Relaxed structures: HfNBr on SnSb2Te4

In the stack, the two sheets are strained by up to about 3% to share a cell.

The stack (Br8Hf8N8Sb6Sn3Te12), relaxed in r2SCAN+rVV10:
45
Lattice="7.3466 0 0 3.6733 6.3623 0 0 0 35.2197" pbc="T T F"
Te 0 0 6.912
Te 3.673 2.121 6.915
Te 7.346 4.241 6.913
Sb 4.898 0 8.601
Sb 8.569 2.12 8.601
Sb 4.898 4.242 8.6
Te 2.448 0 10.609
Te 6.122 2.121 10.608
Te 9.794 4.242 10.609
Sn 7.346 0 12.532
Sn 3.673 2.12 12.533
Sn 7.347 4.242 12.533
Te 8.571 2.125 14.456
Te 4.899 4.243 14.459
Te 8.569 6.357 14.454
Sb 2.443 0.009 16.465
Sb 6.117 2.111 16.463
Sb 2.458 4.242 16.466
Te 7.337 4.236 18.127
Te 0.001 0.003 18.166
Te 3.68 2.122 18.164
Br 2.138 1.226 21.736
Br 5.815 1.234 21.736
Br 3.985 4.406 21.734
Br 7.666 4.416 21.767
Hf 3.985 2.292 23.688
Hf 7.658 2.291 23.691
Hf 5.821 5.473 23.691
Hf 9.494 5.473 23.691
N 0.31 0.17 24.098
N 3.984 0.174 24.1
N 2.15 3.35 24.1
N 5.82 3.352 24.099
N 3.986 2.292 25.81
N 7.658 2.29 25.809
N 5.82 5.473 25.809
N 9.494 5.471 25.809
Hf 0.31 0.17 26.22
Hf 3.984 0.171 26.219
Hf 2.149 3.351 26.219
Hf 5.821 3.351 26.219
Br 2.145 1.229 28.165
Br 5.819 1.228 28.165
Br 3.982 4.411 28.165
Br 7.655 4.41 28.164
